Relaxed structures from a DFT study of Ti(CH3NCH2)(N(CH3)2)2Cp adsorbed on Si-terminated C54-TiSi2(111)

They can include metastable forms and reference structures, such as a clean host or a free molecule. Learned potentials proposed many of the starting structures, and made any amorphous part.

A slab (C11H22N3Si64Ti33), relaxed in rev-vdW-DF2 with the first 40 atoms held:
133
Lattice="13.9682 0 0 -5.9337 13.0041 0 0 0 27.5" pbc="T T F"
Si 10.981 0.555 6
Si 1.509 2.181 6
Si 6.006 3.806 6
Si 10.502 5.432 6
Si 1.03 7.057 6
Si 5.526 8.683 6
Si -3.946 10.308 6
Si 0.551 11.934 6
Si 8.08 1.548 6.934
Si -1.392 3.174 6.934
Si 3.104 4.799 6.934
Si 7.601 6.425 6.934
Si -1.871 8.05 6.934
Si 2.625 9.676 6.934
Si 7.122 11.301 6.934
Si -2.35 12.927 6.934
Ti 13.449 0.798 7.256
Ti 3.977 2.423 7.256
Ti 8.473 4.049 7.256
Ti -0.999 5.674 7.256
Ti 3.498 7.3 7.256
Ti 7.994 8.925 7.256
Ti -1.478 10.551 7.256
Ti 3.019 12.176 7.256
Ti 6.051 0.165 8.19
Ti 10.548 1.791 8.19
Ti 1.076 3.416 8.19
Ti 5.572 5.042 8.19
Ti 10.068 6.667 8.19
Ti 0.597 8.293 8.19
Ti 5.093 9.918 8.19
Ti -4.379 11.544 8.19
Si 1.948 1.04 8.512
Si 6.445 2.666 8.512
Si 10.941 4.291 8.512
Si 1.469 5.917 8.512
Si 5.965 7.542 8.512
Si -3.506 9.168 8.512
Si 0.99 10.793 8.512
Si 5.486 12.419 8.512
Si 3.52 3.707 9.442
Si 8.511 0.453 9.464
Si 13.006 2.069 9.455
Si 8.018 5.327 9.457
Si -1.444 6.946 9.461
Si 3.056 8.581 9.457
Si 7.551 10.205 9.458
Si -1.921 11.833 9.46
Si 4.33 1.3 9.721
Si 8.835 2.917 9.748
Si -0.634 4.535 9.733
Si 3.862 6.173 9.709
Si 8.356 7.794 9.735
Si -1.12 9.417 9.737
Si 3.38 11.042 9.742
Si 7.878 12.672 9.732
Si 10.915 0.662 10.547
Si 0.961 7.162 10.535
Si 1.43 2.307 10.599
Si 5.931 3.92 10.582
Si 10.431 5.528 10.551
Si 5.469 8.786 10.55
Si -4.001 10.421 10.552
Si 0.5 12.047 10.553
Ti 11.339 3.145 11.149
Ti 1.854 4.79 11.099
Ti 6.342 6.396 11.126
Ti -3.133 8.017 11.131
Ti 1.364 9.643 11.135
Ti 5.86 11.275 11.14
Ti 6.821 1.539 11.164
Ti -3.615 12.914 11.151
Ti 13.394 0.917 11.895
Ti 3.846 2.532 11.886
Ti 8.33 4.166 11.917
Ti -1.067 5.763 11.909
Ti 3.435 7.401 11.893
Ti 7.918 9.045 11.905
Ti -1.555 10.666 11.907
Ti 2.941 12.304 11.908
Si 4.717 0.197 12.204
Si 4.321 5.014 12.196
Si 8.252 11.574 12.244
Si 9.203 1.842 12.281
Si -0.128 3.399 12.288
Si 8.724 6.698 12.27
Si -0.762 8.316 12.268
Si 3.739 9.951 12.266
Si 11.093 0.455 12.905
Si 10.586 5.279 12.909
Si 1.134 6.957 12.89
Si 5.621 8.557 12.912
Si -3.845 10.145 12.909
Si 0.65 11.781 12.915
Si 6.059 3.551 13.13
Si 1.682 1.963 13.184
H 5.531 0.929 14.613
H 3.659 5.379 14.741
H -2.978 12.919 14.748
H 1.095 4.617 14.781
H -4.69 12.459 14.796
H 13.526 0.965 14.975
N 1.608 1.538 15.101
C 5.902 3.509 15.117
C 2.002 0.11 15.258
H -0.181 2.671 15.405
H 5.734 4.565 15.375
H 6.885 3.207 15.525
C 5.3 1.265 15.639
C 0.2 1.654 15.556
N 4.854 2.662 15.633
C 1.755 4.668 15.646
C 3.107 5.07 15.626
H 4.538 0.59 16.055
H 6.22 1.159 16.244
Ti 3.059 2.764 16.306
H -3.837 12.857 16.326
H 0.106 1.379 16.62
C 3.618 4.968 16.948
C 1.418 4.335 16.987
H 0.449 3.981 17.332
H 4.638 5.179 17.259
C 2.566 4.53 17.793
N 3.17 1.719 17.939
H 5.279 1.748 18.127
H 1.076 1.771 18.279
C 4.385 1.488 18.703
C 2.011 1.502 18.788
H 2.638 4.355 18.863
H 4.464 0.427 19.014
H 1.934 0.437 19.083
H 4.388 2.099 19.629
H 2.071 2.097 19.723

A slab (C11H22N3Si64Ti33), relaxed in rev-vdW-DF2 with the first 40 atoms held:
133
Lattice="13.9682 0 0 -5.9337 13.0041 0 0 0 27.5" pbc="T T F"
Si 10.981 0.555 6
Si 1.509 2.181 6
Si 6.006 3.806 6
Si 10.502 5.432 6
Si 1.03 7.057 6
Si 5.526 8.683 6
Si -3.946 10.308 6
Si 0.551 11.934 6
Si 8.08 1.548 6.934
Si -1.392 3.174 6.934
Si 3.104 4.799 6.934
Si 7.601 6.425 6.934
Si -1.871 8.05 6.934
Si 2.625 9.676 6.934
Si 7.122 11.301 6.934
Si -2.35 12.927 6.934
Ti 13.449 0.798 7.256
Ti 3.977 2.423 7.256
Ti 8.473 4.049 7.256
Ti -0.999 5.674 7.256
Ti 3.498 7.3 7.256
Ti 7.994 8.925 7.256
Ti -1.478 10.551 7.256
Ti 3.019 12.176 7.256
Ti 6.051 0.165 8.19
Ti 10.548 1.791 8.19
Ti 1.076 3.416 8.19
Ti 5.572 5.042 8.19
Ti 10.068 6.667 8.19
Ti 0.597 8.293 8.19
Ti 5.093 9.918 8.19
Ti -4.379 11.544 8.19
Si 1.948 1.04 8.512
Si 6.445 2.666 8.512
Si 10.941 4.291 8.512
Si 1.469 5.917 8.512
Si 5.965 7.542 8.512
Si -3.506 9.168 8.512
Si 0.99 10.793 8.512
Si 5.486 12.419 8.512
Si 8.018 5.335 9.445
Si 8.51 0.454 9.462
Si 13.005 2.082 9.463
Si 3.531 3.7 9.453
Si -1.453 6.957 9.454
Si 3.054 8.577 9.46
Si 7.551 10.207 9.457
Si -1.92 11.829 9.46
Si 4.339 1.29 9.738
Si 8.832 2.922 9.721
Si -0.639 4.547 9.737
Si 3.861 6.167 9.727
Si 8.356 7.8 9.717
Si -1.114 9.423 9.737
Si 3.378 11.043 9.736
Si 7.879 12.67 9.742
Si 10.933 0.674 10.547
Si 0.961 7.164 10.545
Si 1.446 2.286 10.557
Si 5.924 3.926 10.573
Si 10.422 5.548 10.571
Si 5.464 8.778 10.552
Si -4.005 10.411 10.55
Si 0.492 12.051 10.557
Ti 1.857 4.778 11.134
Ti 6.351 6.392 11.13
Ti -3.13 8.021 11.133
Ti 1.365 9.649 11.136
Ti 5.861 11.268 11.131
Ti -3.609 12.898 11.144
Ti 6.819 1.549 11.171
Ti 11.318 3.171 11.174
Ti 13.372 0.927 11.908
Ti 3.913 2.549 11.895
Ti 8.388 4.165 11.876
Ti -1.134 5.791 11.905
Ti 3.424 7.401 11.908
Ti 7.925 9.039 11.895
Ti -1.552 10.677 11.907
Ti 2.944 12.293 11.904
Si 9.222 1.822 12.203
Si 4.317 5.039 12.249
Si 8.79 6.663 12.221
Si 4.707 0.207 12.275
Si -0.251 3.464 12.255
Si -0.75 8.33 12.268
Si 3.74 9.946 12.266
Si 8.231 11.583 12.269
Si 11.082 0.381 12.9
Si 1.627 2.073 12.923
Si 1.113 6.915 12.899
Si 5.63 8.577 12.914
Si -3.852 10.197 12.911
Si 0.65 11.808 12.921
Si 6.123 3.6 13.085
Si 10.556 5.263 13.127
H 6.866 6.144 14.354
H -2.727 7.504 14.783
H 8.443 1.678 14.872
H 11.037 2.332 14.934
H -1.212 5.817 14.934
H 9.498 7.273 15.02
C 6.321 3.614 15.057
N 10.655 5.468 15.108
H -1.651 4.116 15.216
H 6.476 2.562 15.335
C 7.008 5.874 15.415
C 10.487 6.931 15.353
H 5.344 3.937 15.469
N 7.382 4.462 15.549
C -1.907 5.149 15.478
C 8.99 2.011 15.752
C 10.357 2.359 15.784
H 7.776 6.54 15.837
H 6.057 6.071 15.947
Ti 9.132 4.352 16.309
H 10.605 7.153 16.425
H -1.739 5.305 16.557
C 8.455 2.207 17.053
C 10.679 2.75 17.113
H 7.419 2.06 17.349
H 11.655 3.079 17.462
C 9.505 2.645 17.899
N 8.989 5.492 17.867
H 6.878 5.575 17.973
H 11.074 5.421 18.24
C 7.762 5.821 18.572
C 10.136 5.719 18.727
H 7.725 6.899 18.826
H 9.417 2.882 18.956
H 10.226 6.792 18.985
H 7.693 5.26 19.527
H 10.054 5.159 19.681

A slab (C11H22N3Si64Ti33), relaxed in rev-vdW-DF2 with the first 40 atoms held:
133
Lattice="13.9682 0 0 -5.9337 13.0041 0 0 0 27.5" pbc="T T F"
Si 10.981 0.555 6
Si 1.509 2.181 6
Si 6.006 3.806 6
Si 10.502 5.432 6
Si 1.03 7.057 6
Si 5.526 8.683 6
Si -3.946 10.308 6
Si 0.551 11.934 6
Si 8.08 1.548 6.934
Si -1.392 3.174 6.934
Si 3.104 4.799 6.934
Si 7.601 6.425 6.934
Si -1.871 8.05 6.934
Si 2.625 9.676 6.934
Si 7.122 11.301 6.934
Si -2.35 12.927 6.934
Ti 13.449 0.798 7.256
Ti 3.977 2.423 7.256
Ti 8.473 4.049 7.256
Ti -0.999 5.674 7.256
Ti 3.498 7.3 7.256
Ti 7.994 8.925 7.256
Ti -1.478 10.551 7.256
Ti 3.019 12.176 7.256
Ti 6.051 0.165 8.19
Ti 10.548 1.791 8.19
Ti 1.076 3.416 8.19
Ti 5.572 5.042 8.19
Ti 10.068 6.667 8.19
Ti 0.597 8.293 8.19
Ti 5.093 9.918 8.19
Ti -4.379 11.544 8.19
Si 1.948 1.04 8.512
Si 6.445 2.666 8.512
Si 10.941 4.291 8.512
Si 1.469 5.917 8.512
Si 5.965 7.542 8.512
Si -3.506 9.168 8.512
Si 0.99 10.793 8.512
Si 5.486 12.419 8.512
Si 8.016 5.332 9.446
Si 8.51 0.452 9.462
Si 13.008 2.078 9.46
Si 3.53 3.701 9.452
Si -1.453 6.955 9.453
Si 3.053 8.576 9.462
Si 7.551 10.203 9.459
Si -1.919 11.83 9.46
Si 4.34 1.291 9.737
Si 8.832 2.92 9.716
Si -0.643 4.548 9.737
Si 3.862 6.167 9.73
Si 8.359 7.796 9.719
Si -1.115 9.424 9.734
Si 3.38 11.043 9.739
Si 7.878 12.667 9.741
Si 0.958 7.162 10.548
Si 5.464 8.775 10.545
Si -4.005 10.417 10.549
Si 10.933 0.665 10.553
Si 1.447 2.287 10.554
Si 5.916 3.928 10.574
Si 10.425 5.556 10.581
Si 0.493 12.051 10.557
Ti 11.315 3.163 11.145
Ti 1.856 4.777 11.133
Ti 6.358 6.393 11.145
Ti -3.13 8.035 11.113
Ti 1.364 9.649 11.137
Ti 5.862 11.264 11.136
Ti -3.609 12.901 11.144
Ti 6.819 1.548 11.166
Ti 13.375 0.922 11.905
Ti 3.907 2.551 11.891
Ti 8.372 4.156 11.867
Ti -1.154 5.791 11.915
Ti 3.419 7.4 11.911
Ti 7.937 9.023 11.897
Ti -1.55 10.68 11.907
Ti 2.943 12.294 11.906
Si 9.225 1.823 12.204
Si -0.258 3.467 12.241
Si 8.838 6.636 12.238
Si 4.707 0.212 12.274
Si 4.318 5.038 12.258
Si -0.755 8.328 12.265
Si 3.736 9.948 12.273
Si 8.235 11.574 12.267
Si 11.084 0.397 12.915
Si 1.62 2.08 12.92
Si 1.104 6.906 12.902
Si 5.628 8.585 12.902
Si -3.845 10.186 12.91
Si 0.649 11.814 12.921
Si 6.127 3.596 13.086
Si 10.547 5.109 13.132
H 8.098 1.818 14.602
H 12.314 3.416 14.738
H 6.818 6.484 14.706
H 10.699 2.689 14.824
H 9.247 7.587 14.887
H -1.288 5.66 14.985
C 6.233 3.654 15.064
N 10.724 4.809 15.089
C 11.342 3.464 15.261
H 5.712 4.588 15.317
H -2.582 6.831 15.344
H 5.622 2.811 15.446
C -2.236 5.808 15.537
C 8.055 2.228 15.628
N 7.567 3.612 15.614
C 7.394 6.593 15.622
C 8.683 7.161 15.715
H 9.057 2.15 16.072
H 7.367 1.587 16.212
H 11.503 3.247 16.329
Ti 8.87 4.831 16.322
H -2.013 5.691 16.61
C 7.016 6.155 16.922
C 9.105 7.081 17.069
H 6.089 5.653 17.187
H 10.061 7.422 17.46
C 8.069 6.471 17.818
N 9.418 3.92 17.943
H 7.724 2.665 18.124
H 11.067 5.214 18.27
C 8.582 3.011 18.709
C 10.468 4.456 18.791
H 8.085 6.261 18.885
H 9.159 2.127 19.044
H 11.159 3.653 19.114
H 8.193 3.509 19.622
H 10.056 4.922 19.71

A slab (C11H22N3Si64Ti33), relaxed in rev-vdW-DF2 with the first 40 atoms held:
133
Lattice="13.9682 0 0 -5.9337 13.0041 0 0 0 27.5" pbc="T T F"
Si 10.981 0.555 6
Si 1.509 2.181 6
Si 6.006 3.806 6
Si 10.502 5.432 6
Si 1.03 7.057 6
Si 5.526 8.683 6
Si -3.946 10.308 6
Si 0.551 11.934 6
Si 8.08 1.548 6.934
Si -1.392 3.174 6.934
Si 3.104 4.799 6.934
Si 7.601 6.425 6.934
Si -1.871 8.05 6.934
Si 2.625 9.676 6.934
Si 7.122 11.301 6.934
Si -2.35 12.927 6.934
Ti 13.449 0.798 7.256
Ti 3.977 2.423 7.256
Ti 8.473 4.049 7.256
Ti -0.999 5.674 7.256
Ti 3.498 7.3 7.256
Ti 7.994 8.925 7.256
Ti -1.478 10.551 7.256
Ti 3.019 12.176 7.256
Ti 6.051 0.165 8.19
Ti 10.548 1.791 8.19
Ti 1.076 3.416 8.19
Ti 5.572 5.042 8.19
Ti 10.068 6.667 8.19
Ti 0.597 8.293 8.19
Ti 5.093 9.918 8.19
Ti -4.379 11.544 8.19
Si 1.948 1.04 8.512
Si 6.445 2.666 8.512
Si 10.941 4.291 8.512
Si 1.469 5.917 8.512
Si 5.965 7.542 8.512
Si -3.506 9.168 8.512
Si 0.99 10.793 8.512
Si 5.486 12.419 8.512
Si 8.495 0.46 9.449
Si -1.929 11.836 9.442
Si 13.005 2.081 9.459
Si 3.528 3.705 9.46
Si 8.032 5.331 9.456
Si -1.447 6.957 9.477
Si 3.045 8.585 9.469
Si 7.547 10.208 9.454
Si 4.335 1.297 9.723
Si 8.833 2.926 9.733
Si -0.636 4.544 9.741
Si 3.861 6.169 9.732
Si 8.357 7.796 9.739
Si 3.371 11.056 9.733
Si 7.873 12.675 9.744
Si -1.107 9.425 9.751
Si 10.908 0.669 10.543
Si 1.444 2.285 10.55
Si 0.956 7.155 10.476
Si 5.471 8.79 10.548
Si -4.02 10.418 10.507
Si 5.943 3.917 10.551
Si 10.44 5.56 10.551
Si 0.465 12.056 10.579
Ti 6.819 1.531 11.106
Ti 11.307 3.156 11.136
Ti 1.844 4.782 11.144
Ti 6.344 6.405 11.13
Ti 5.855 11.283 11.131
Ti -3.597 12.9 11.139
Ti -3.095 8.053 11.188
Ti 1.319 9.642 11.227
Ti 13.351 0.946 11.906
Ti 3.905 2.529 11.908
Ti 8.396 4.194 11.902
Ti -1.072 5.829 11.898
Ti 3.459 7.429 11.889
Ti 7.915 9.076 11.889
Ti -1.567 10.704 11.856
Ti 2.869 12.299 11.9
Si 3.743 9.966 12.214
Si 4.811 0.169 12.257
Si 9.184 1.839 12.252
Si -0.286 3.479 12.26
Si 4.235 5.078 12.262
Si 8.72 6.734 12.274
Si 8.209 11.622 12.271
Si 1.111 7.043 12.78
Si -0.916 8.373 12.82
Si -3.86 10.273 12.839
Si 11.042 0.424 12.899
Si 1.595 2.086 12.913
Si 6.109 3.676 12.914
Si 10.6 5.331 12.908
Si 5.633 8.587 12.913
Si 0.604 11.65 13.122
H -3.341 8.139 14.612
C -0.814 8.551 14.812
H 2.919 11.248 14.833
H 8.025 0.347 14.885
H 0.185 8.999 14.977
H 1.931 9.787 15.034
H 4.023 0.575 15.052
H 6.308 0.727 15.149
N 0.828 11.635 15.073
H -0.77 7.531 15.249
H -3.771 11.667 15.168
C 7.114 0.037 15.428
C 2.048 10.827 15.368
N -1.832 9.343 15.478
C -3.091 8.631 15.569
H -3.918 9.298 15.838
C -2.111 12.945 15.915
C -3.105 11.945 15.982
Ti -0.949 10.849 16.227
H -3.02 7.83 16.333
H 2.26 10.834 16.446
H 7.316 0.12 16.508
C -1.446 12.984 17.174
C -3.043 11.346 17.268
H 5.294 0.654 17.45
H -0.678 8.019 17.378
N 0.054 9.985 17.637
H -3.662 10.532 17.633
C -2.027 12.002 18.009
C -0.076 8.608 18.078
H 0.918 8.128 18.17
H 0.92 11.802 18.303
C 0.822 10.749 18.602
H 1.844 10.335 18.708
H -1.74 11.775 19.032
H -0.555 8.555 19.077
H 0.357 10.721 19.609
